Relaxed structures from a DFT study of an adlayer of CoCp on Si-terminated CoSi2(111)

They can include metastable forms and reference structures, such as a clean host or a free molecule. Learned potentials proposed many of the starting structures, and made any amorphous part.

A slab (C30Co54H30Si96), relaxed in rev-vdW-DF2 with the first 72 atoms held:
210
Lattice="13.1029 0 0 -6.5515 11.3475 0 0 0 30" pbc="T T F"
Si 4.368 0 6
Si 10.919 0 6
Si 1.092 1.891 6
Si 7.643 1.891 6
Si -2.184 3.783 6
Si 4.368 3.783 6
Si 1.092 5.674 6
Si 7.643 5.674 6
Si -2.184 7.565 6
Si 4.368 7.565 6
Si -5.46 9.456 6
Si 1.092 9.456 6
Co 2.184 0 6.772
Co 8.735 0 6.772
Co -1.092 1.891 6.772
Co 5.46 1.891 6.772
Co 2.184 3.783 6.772
Co 8.735 3.783 6.772
Co -1.092 5.674 6.772
Co 5.459 5.674 6.772
Co -4.368 7.565 6.772
Co 2.184 7.565 6.772
Co -1.092 9.456 6.772
Co 5.459 9.456 6.772
Si 0 0 7.544
Si 6.551 0 7.544
Si 3.276 1.891 7.544
Si 9.827 1.891 7.544
Si 0 3.783 7.544
Si 6.551 3.783 7.544
Si -3.276 5.674 7.544
Si 3.276 5.674 7.544
Si 0 7.565 7.544
Si 6.551 7.565 7.544
Si -3.276 9.456 7.544
Si 3.276 9.456 7.544
Si 2.184 0 9.088
Si 8.735 0 9.088
Si -1.092 1.891 9.088
Si 5.46 1.891 9.088
Si 2.184 3.783 9.088
Si 8.735 3.783 9.088
Si -1.092 5.674 9.088
Si 5.459 5.674 9.088
Si -4.368 7.565 9.088
Si 2.184 7.565 9.088
Si -1.092 9.456 9.088
Si 5.459 9.456 9.088
Co 0 0 9.861
Co 6.551 0 9.861
Co 3.276 1.891 9.861
Co 9.827 1.891 9.861
Co 0 3.783 9.861
Co 6.551 3.783 9.861
Co -3.276 5.674 9.861
Co 3.276 5.674 9.861
Co 0 7.565 9.861
Co 6.551 7.565 9.861
Co -3.276 9.456 9.861
Co 3.276 9.456 9.861
Si 4.368 0 10.633
Si 10.919 0 10.633
Si 1.092 1.891 10.633
Si 7.643 1.891 10.633
Si -2.184 3.783 10.633
Si 4.368 3.783 10.633
Si 1.092 5.674 10.633
Si 7.643 5.674 10.633
Si -2.184 7.565 10.633
Si 4.368 7.565 10.633
Si -5.46 9.456 10.633
Si 1.092 9.456 10.633
Si 3.274 1.879 12.169
Si 9.822 1.895 12.183
Si -0.016 3.779 12.188
Si 6.572 3.77 12.185
Si -3.275 5.671 12.177
Si 3.259 5.681 12.182
Si -0.017 7.566 12.168
Si 6.549 7.567 12.19
Si -3.277 9.446 12.174
Si 3.268 9.448 12.171
Si -0.002 11.346 12.177
Si 6.544 11.309 12.18
Co 1.076 1.851 12.921
Co 4.388 3.784 12.903
Co 1.066 5.696 12.946
Co 7.649 5.671 12.928
Co 1.089 9.447 12.95
Co 4.36 11.343 12.933
Co 7.646 1.889 12.973
Co 10.906 3.793 12.974
Co -2.189 7.554 12.966
Co 4.356 7.563 12.954
Co -5.448 9.442 12.972
Co -2.193 11.342 12.954
Si 2.176 3.776 13.598
Si 8.736 0.008 13.739
Si 5.46 1.894 13.714
Si 12.004 1.896 13.712
Si 5.452 5.676 13.706
Si -1.096 9.454 13.746
Si 5.459 9.45 13.731
Si 8.736 3.778 13.767
Si -1.093 5.665 13.776
Si -4.367 7.565 13.762
Si 2.185 7.554 13.761
Si -4.374 11.338 13.758
Si 10.898 0.021 15.201
Si 1.077 1.857 15.22
Si 4.383 3.796 15.2
Si 7.639 5.691 15.186
Si -2.175 7.596 15.216
Si 1.086 9.478 15.168
Si -2.182 11.292 15.21
Si 7.628 1.88 15.289
Si -2.19 3.809 15.304
Si 1.108 5.679 15.259
Si 4.339 7.563 15.266
Si -5.433 9.457 15.283
Co 2.228 3.738 15.818
Co 5.411 1.887 16.006
Co 11.997 1.908 15.998
Co 5.466 5.691 16.01
Co 5.439 9.477 16.034
Co 8.753 0.011 16.065
Co 8.694 3.843 16.115
Co -1.06 5.675 16.114
Co 2.213 7.548 16.11
Co 8.712 7.512 16.112
Co -1.087 9.451 16.073
Co -4.353 11.341 16.12
Si 6.49 3.766 16.604
Si 6.516 7.592 16.624
Si 0.031 0.005 16.707
Si 0.13 3.767 16.746
Si 6.559 0.011 16.842
Si 9.815 1.931 16.759
Si 3.224 5.547 16.796
Si -3.256 5.64 16.898
Si -3.276 9.469 16.884
Si 0.019 7.471 16.997
Si 3.353 9.47 16.996
Si 2.966 1.981 17.076
Co 1.098 9.399 17.395
Co 4.384 0.212 17.528
Co 11.02 0.115 17.612
Co -2.197 7.544 17.556
Co 7.472 5.628 17.764
Co 2.057 3.853 18.21
H -0.593 1.925 18.638
H 4.746 2.393 18.792
C 3.452 10.003 19.009
C 5.099 1.395 19.064
C 11.966 1.172 19.215
H 7.329 1.822 19.195
H 5.235 6.652 19.181
H -1.266 8.951 19.202
H 1.285 10.613 19.241
H 3.741 11.086 19.212
C 6.203 6.178 19.313
H 1.27 6.359 19.262
C 2.002 9.788 19.264
H 5.709 3.988 19.365
C 6.458 4.774 19.383
C 7.453 6.86 19.443
H 7.606 7.934 19.447
C 7.866 4.594 19.549
C 6.47 1.271 19.577
H 8.381 3.642 19.637
H -0.452 4.275 19.575
C 1.524 5.344 19.554
C 8.482 5.878 19.585
C -1.974 8.189 19.557
H -6.058 11 19.627
C 0.63 4.239 19.689
H 9.54 6.07 19.736
C 4.293 0.489 19.85
H 5.21 8.86 19.782
C 4.13 8.982 19.768
H 3.203 0.453 19.861
H 10.199 2.43 19.874
C 2.843 4.88 19.866
H 3.738 5.488 19.895
H -3.79 9.51 19.86
C 12.711 0.18 19.986
C 10.905 1.636 20.117
C 1.401 3.092 20.066
C 2.763 3.497 20.184
C -3.175 8.691 20.233
C 1.896 8.705 20.152
H 1.011 2.1 20.273
H -0.541 6.59 20.296
C 3.189 8.208 20.437
H 3.581 2.861 20.505
C -1.449 7.161 20.459
C 6.457 0.381 20.633
H 0.96 8.345 20.579
C -1.419 11.211 20.778
H 3.408 7.368 21.094
C 12.102 0.022 21.212
H 7.314 0.082 21.233
C 10.98 0.926 21.294
C -3.349 8.014 21.413
H -1.728 10.465 21.509
C -2.274 7.056 21.554
H 5.855 10.676 21.995
H 10.311 1.021 22.148
H -4.16 8.159 22.128
H -2.146 6.37 22.392

A slab (C35Co55H35Si96, net moment 3 μB), relaxed in rev-vdW-DF2 with the first 72 atoms held:
221
Lattice="13.1029 0 0 -6.5515 11.3475 0 0 0 30" pbc="T T F"
Si 4.368 0 6
Si 10.919 0 6
Si 1.092 1.891 6
Si 7.643 1.891 6
Si -2.184 3.783 6
Si 4.368 3.783 6
Si 1.092 5.674 6
Si 7.643 5.674 6
Si -2.184 7.565 6
Si 4.368 7.565 6
Si -5.46 9.456 6
Si 1.092 9.456 6
Co 2.184 0 6.772
Co 8.735 0 6.772
Co -1.092 1.891 6.772
Co 5.46 1.891 6.772
Co 2.184 3.783 6.772
Co 8.735 3.783 6.772
Co -1.092 5.674 6.772
Co 5.459 5.674 6.772
Co -4.368 7.565 6.772
Co 2.184 7.565 6.772
Co -1.092 9.456 6.772
Co 5.459 9.456 6.772
Si 0 0 7.544
Si 6.551 0 7.544
Si 3.276 1.891 7.544
Si 9.827 1.891 7.544
Si 0 3.783 7.544
Si 6.551 3.783 7.544
Si -3.276 5.674 7.544
Si 3.276 5.674 7.544
Si 0 7.565 7.544
Si 6.551 7.565 7.544
Si -3.276 9.456 7.544
Si 3.276 9.456 7.544
Si 2.184 0 9.088
Si 8.735 0 9.088
Si -1.092 1.891 9.088
Si 5.46 1.891 9.088
Si 2.184 3.783 9.088
Si 8.735 3.783 9.088
Si -1.092 5.674 9.088
Si 5.459 5.674 9.088
Si -4.368 7.565 9.088
Si 2.184 7.565 9.088
Si -1.092 9.456 9.088
Si 5.459 9.456 9.088
Co 0 0 9.861
Co 6.551 0 9.861
Co 3.276 1.891 9.861
Co 9.827 1.891 9.861
Co 0 3.783 9.861
Co 6.551 3.783 9.861
Co -3.276 5.674 9.861
Co 3.276 5.674 9.861
Co 0 7.565 9.861
Co 6.551 7.565 9.861
Co -3.276 9.456 9.861
Co 3.276 9.456 9.861
Si 4.368 0 10.633
Si 10.919 0 10.633
Si 1.092 1.891 10.633
Si 7.643 1.891 10.633
Si -2.184 3.783 10.633
Si 4.368 3.783 10.633
Si 1.092 5.674 10.633
Si 7.643 5.674 10.633
Si -2.184 7.565 10.633
Si 4.368 7.565 10.633
Si -5.46 9.456 10.633
Si 1.092 9.456 10.633
Si 3.284 1.88 12.174
Si 9.83 1.888 12.179
Si 0.011 3.771 12.186
Si 6.561 3.769 12.184
Si -3.269 5.684 12.175
Si 3.269 5.675 12.178
Si -0.016 7.567 12.177
Si 6.544 7.572 12.175
Si 3.264 9.449 12.188
Si -3.289 9.454 12.163
Si -0.019 11.339 12.175
Si 6.546 11.332 12.179
Co 1.107 1.863 12.937
Co -2.18 3.791 12.928
Co 4.374 3.789 12.931
Co 1.085 5.688 12.94
Co 7.649 5.683 12.921
Co 1.074 9.457 12.944
Co 4.359 11.342 12.94
Co 7.651 1.865 12.957
Co -2.194 7.582 12.969
Co 4.36 7.562 12.962
Co -5.457 9.456 12.975
Co -2.202 11.329 12.971
Si -1.079 1.896 13.688
Si 5.455 1.887 13.7
Si 2.177 3.776 13.679
Si 8.742 3.778 13.686
Si -1.096 5.677 13.736
Si 5.466 5.676 13.711
Si 2.181 7.567 13.726
Si 5.451 9.451 13.733
Si 2.185 11.331 13.74
Si 8.729 7.567 13.762
Si -1.101 9.463 13.773
Si -4.375 11.344 13.789
Si 10.92 0.001 15.229
Si 1.117 1.842 15.247
Si -2.185 3.786 15.226
Si 4.351 3.791 15.218
Si 1.091 5.683 15.23
Si 7.671 5.705 15.187
Si -2.21 7.591 15.208
Si -5.449 9.447 15.223
Si 1.042 9.43 15.207
Si -2.229 11.301 15.242
Si 7.643 1.841 15.257
Si 4.37 7.55 15.269
Co -1.064 1.913 15.97
Co 5.412 1.878 15.98
Co 2.183 3.762 15.982
Co 8.736 3.78 15.975
Co 5.497 5.691 16.031
Co 5.441 9.473 16.04
Co -1.1 5.662 16.052
Co 8.706 7.528 16.124
Co 2.149 7.564 16.054
Co 2.162 11.286 16.089
Co -1.079 9.455 16.15
Co -4.371 11.318 16.17
Si 6.512 3.72 16.488
Si 0.048 3.827 16.632
Si 3.295 9.412 16.617
Si 9.854 1.896 16.686
Si 3.267 5.639 16.748
Si 6.536 0.024 16.759
Si 13.054 0.055 16.829
Si 9.805 5.629 16.793
Si 0.017 7.528 16.808
Si 3.214 1.973 16.881
Si 6.53 7.51 16.86
Si -3.28 9.5 17.271
Co -2.207 7.532 17.504
Co 7.566 9.408 17.524
Co 4.421 0.144 17.629
Co 7.58 5.316 17.741
Co 1.219 9.421 17.812
Co 11.318 0.958 18.194
Co 2.391 4.03 18.293
H 0.208 2.767 18.763
H 8.54 2.912 18.935
H 5.892 3.347 18.944
H 4.684 8.321 18.864
H 6.56 10.167 18.876
H 10.728 3.538 19.048
H -1.509 8.065 19.031
H 4.11 1.969 19.135
C 6.655 4.095 19.139
H 7.714 0.56 19.182
C -0.592 2.198 19.22
C 8.061 3.859 19.161
H 3.462 10.452 19.177
H -0.737 5.428 19.268
H 1.158 6.32 19.336
C 2.457 10.076 19.327
C 1.246 10.835 19.315
C 11.142 2.592 19.376
H 3.835 6.258 19.373
C 8.711 5.089 19.488
C 6.449 5.474 19.461
C -2.065 7.212 19.525
C 6.652 9.215 19.453
C 4.478 1.038 19.573
H 9.777 5.235 19.623
H 5.51 5.985 19.551
C 2.12 8.722 19.601
C 0.166 9.935 19.583
H -0.888 10.185 19.64
C 3.188 5.435 19.651
C 1.764 5.496 19.68
C 7.713 6.084 19.678
H 2.823 7.909 19.704
C 5.41 8.492 19.658
H -3.995 11.218 19.712
C -0.408 0.934 19.843
C 0.715 8.641 19.77
C -1.348 6.017 19.943
H 7.886 7.123 19.935
H 0.54 0.423 19.956
C 10.478 1.527 20.065
C 3.578 4.146 20.116
H 0.151 7.759 20.062
C 3.514 0.117 20.161
C 1.287 4.269 20.195
C 11.44 0.506 20.339
H 4.582 3.795 20.305
H 9.437 1.507 20.375
C 2.397 3.417 20.426
H 0.254 4.031 20.402
H 6.392 1.84 20.502
C 5.532 1.177 20.573
C -2.814 7.65 20.678
H -3.41 8.553 20.707
H 2.368 2.401 20.813
C 7.271 9.302 20.756
H 4.711 10.91 20.853
C 5.32 8.124 20.989
H -4.936 9.864 20.995
C -1.691 5.737 21.25
C -2.554 11.045 21.394
H 4.522 7.546 21.458
C 5.234 0.376 21.654
C -2.6 6.759 21.711
C 6.478 8.629 21.67
H -1.371 4.875 21.837
H -3.028 10.34 22.074
H 5.835 0.262 22.555
H -3.04 6.81 22.706
H 6.681 8.52 22.735

A slab (C35Co55H35Si96, net moment 2.3 μB), relaxed in rev-vdW-DF2 with the first 72 atoms held:
221
Lattice="13.1029 0 0 -6.5515 11.3475 0 0 0 30" pbc="T T F"
Si 4.368 0 6
Si 10.919 0 6
Si 1.092 1.891 6
Si 7.643 1.891 6
Si -2.184 3.783 6
Si 4.368 3.783 6
Si 1.092 5.674 6
Si 7.643 5.674 6
Si -2.184 7.565 6
Si 4.368 7.565 6
Si -5.46 9.456 6
Si 1.092 9.456 6
Co 2.184 0 6.772
Co 8.735 0 6.772
Co -1.092 1.891 6.772
Co 5.46 1.891 6.772
Co 2.184 3.783 6.772
Co 8.735 3.783 6.772
Co -1.092 5.674 6.772
Co 5.459 5.674 6.772
Co -4.368 7.565 6.772
Co 2.184 7.565 6.772
Co -1.092 9.456 6.772
Co 5.459 9.456 6.772
Si 0 0 7.544
Si 6.551 0 7.544
Si 3.276 1.891 7.544
Si 9.827 1.891 7.544
Si 0 3.783 7.544
Si 6.551 3.783 7.544
Si -3.276 5.674 7.544
Si 3.276 5.674 7.544
Si 0 7.565 7.544
Si 6.551 7.565 7.544
Si -3.276 9.456 7.544
Si 3.276 9.456 7.544
Si 2.184 0 9.088
Si 8.735 0 9.088
Si -1.092 1.891 9.088
Si 5.46 1.891 9.088
Si 2.184 3.783 9.088
Si 8.735 3.783 9.088
Si -1.092 5.674 9.088
Si 5.459 5.674 9.088
Si -4.368 7.565 9.088
Si 2.184 7.565 9.088
Si -1.092 9.456 9.088
Si 5.459 9.456 9.088
Co 0 0 9.861
Co 6.551 0 9.861
Co 3.276 1.891 9.861
Co 9.827 1.891 9.861
Co 0 3.783 9.861
Co 6.551 3.783 9.861
Co -3.276 5.674 9.861
Co 3.276 5.674 9.861
Co 0 7.565 9.861
Co 6.551 7.565 9.861
Co -3.276 9.456 9.861
Co 3.276 9.456 9.861
Si 4.368 0 10.633
Si 10.919 0 10.633
Si 1.092 1.891 10.633
Si 7.643 1.891 10.633
Si -2.184 3.783 10.633
Si 4.368 3.783 10.633
Si 1.092 5.674 10.633
Si 7.643 5.674 10.633
Si -2.184 7.565 10.633
Si 4.368 7.565 10.633
Si -5.46 9.456 10.633
Si 1.092 9.456 10.633
Si 3.277 1.872 12.179
Si 9.821 1.889 12.178
Si 0.001 3.762 12.186
Si 6.56 3.765 12.185
Si -3.272 5.682 12.175
Si 3.271 5.663 12.178
Si -0.013 7.56 12.179
Si 6.549 7.574 12.171
Si -3.288 9.449 12.163
Si 3.263 9.452 12.186
Si -0.024 11.34 12.177
Si 6.541 11.335 12.179
Co 10.9 0.001 12.94
Co 1.098 1.861 12.946
Co 4.373 3.773 12.932
Co 10.911 3.787 12.933
Co 1.082 5.666 12.932
Co 7.644 5.686 12.918
Co 4.366 7.561 12.943
Co 1.073 9.459 12.946
Co 7.645 1.864 12.965
Co -2.192 7.574 12.973
Co -5.455 9.46 12.969
Co -2.204 11.322 12.98
Si -1.085 1.899 13.697
Si 5.452 1.877 13.727
Si 2.18 3.763 13.695
Si 8.729 3.781 13.697
Si -1.093 5.669 13.738
Si 5.459 5.665 13.697
Si 2.18 7.554 13.688
Si 5.453 9.454 13.716
Si 2.177 0.002 13.797
Si 8.729 7.57 13.758
Si -1.099 9.451 13.775
Si 2.177 11.332 13.755
Si 10.916 0.014 15.22
Si 4.357 3.772 15.227
Si 10.907 3.795 15.227
Si 1.102 5.641 15.226
Si 7.659 5.717 15.176
Si 4.373 7.529 15.238
Si -2.214 7.577 15.219
Si 1.04 9.435 15.21
Si -5.425 9.466 15.216
Si -2.209 11.295 15.243
Si 1.104 1.837 15.266
Si 7.62 1.839 15.269
Co -1.098 1.919 15.983
Co 5.425 1.869 16.022
Co 2.193 3.734 16.008
Co 8.705 3.816 15.994
Co 5.488 5.682 16.009
Co 2.169 7.53 15.976
Co 5.449 9.483 16.02
Co -1.091 5.635 16.053
Co 8.709 7.549 16.125
Co -1.062 9.423 16.145
Co 2.166 11.285 16.13
Co -4.375 11.327 16.176
Si 6.508 3.727 16.542
Si 3.321 9.409 16.53
Si 9.785 1.933 16.642
Si 0.068 3.806 16.7
Si 0.029 7.499 16.745
Si 13.019 0.065 16.805
Si 3.264 5.596 16.77
Si 9.808 5.642 16.793
Si 6.5 7.551 16.771
Si 0.007 11.333 16.869
Si 3.253 1.972 16.96
Si -3.306 9.445 17.355
Co -2.181 7.504 17.532
Co 7.528 9.413 17.536
Co 4.385 0.021 17.557
Co 7.538 5.499 17.702
Co 1.384 9.238 17.758
Co 11.095 0.865 18.119
Co 2.352 3.894 18.354
H 10.69 3.561 18.676
H 6.545 10.268 18.828
H 6.364 2.006 18.933
H 0.055 2.451 18.871
H 5.493 4.079 19.047
H 3.059 7.245 18.969
H 3.942 0.852 19.144
C 10.927 2.602 19.131
H -1.403 7.98 19.088
H 3.85 9.814 19.138
H 8.006 3.145 19.19
C 6.383 4.674 19.204
H -0.67 5.307 19.21
C 2.421 8.097 19.184
C -0.862 2.035 19.263
C 7.717 4.179 19.3
C 6.444 6.094 19.345
H 5.601 6.775 19.336
C 2.832 9.456 19.253
C 1.015 8.055 19.425
C 8.594 5.283 19.501
C 7.807 6.466 19.534
H 0.401 7.164 19.486
C 1.676 10.252 19.538
C 4.897 0.446 19.582
H 9.668 5.226 19.649
C -1.963 7.125 19.563
H 8.175 7.478 19.643
C 7.074 9.593 19.552
C 6.025 1.356 19.734
C 0.558 9.382 19.664
H 1.634 11.323 19.651
C 10.024 1.693 19.77
H 8.952 1.803 19.875
C -1.296 5.869 19.9
H -0.456 9.692 19.892
H -4.172 10.784 19.934
C 12.146 0.851 20.05
H 4.443 2.77 20.072
C 3.509 3.322 20.074
C 3.354 4.735 20.095
H 4.147 5.472 20.101
H 1.994 1.671 20.217
C 2.211 2.737 20.173
C 1.97 5.02 20.232
C 10.782 0.63 20.329
C 1.271 3.797 20.295
H 5.21 8.515 20.262
H -0.123 0.26 20.414
H 1.525 5.993 20.369
C -4.973 10.183 20.351
H 0.207 3.707 20.462
C 6.169 8.969 20.5
C -2.685 7.519 20.752
H -3.25 8.439 20.858
C -1.812 11.163 20.877
H 3.838 11.153 20.917
C 6.515 1.256 21.022
H -2.583 10.451 21.15
C -1.662 5.515 21.183
H 7.354 1.808 21.449
C 5.715 0.299 21.73
H -1.384 4.602 21.71
C -2.519 6.545 21.715
C -5.186 9.863 21.678
C 6.693 9.112 21.77
H -4.548 10.133 22.519
H -2.955 6.551 22.714
H 6.253 8.735 22.693
H 5.847 0.012 22.773
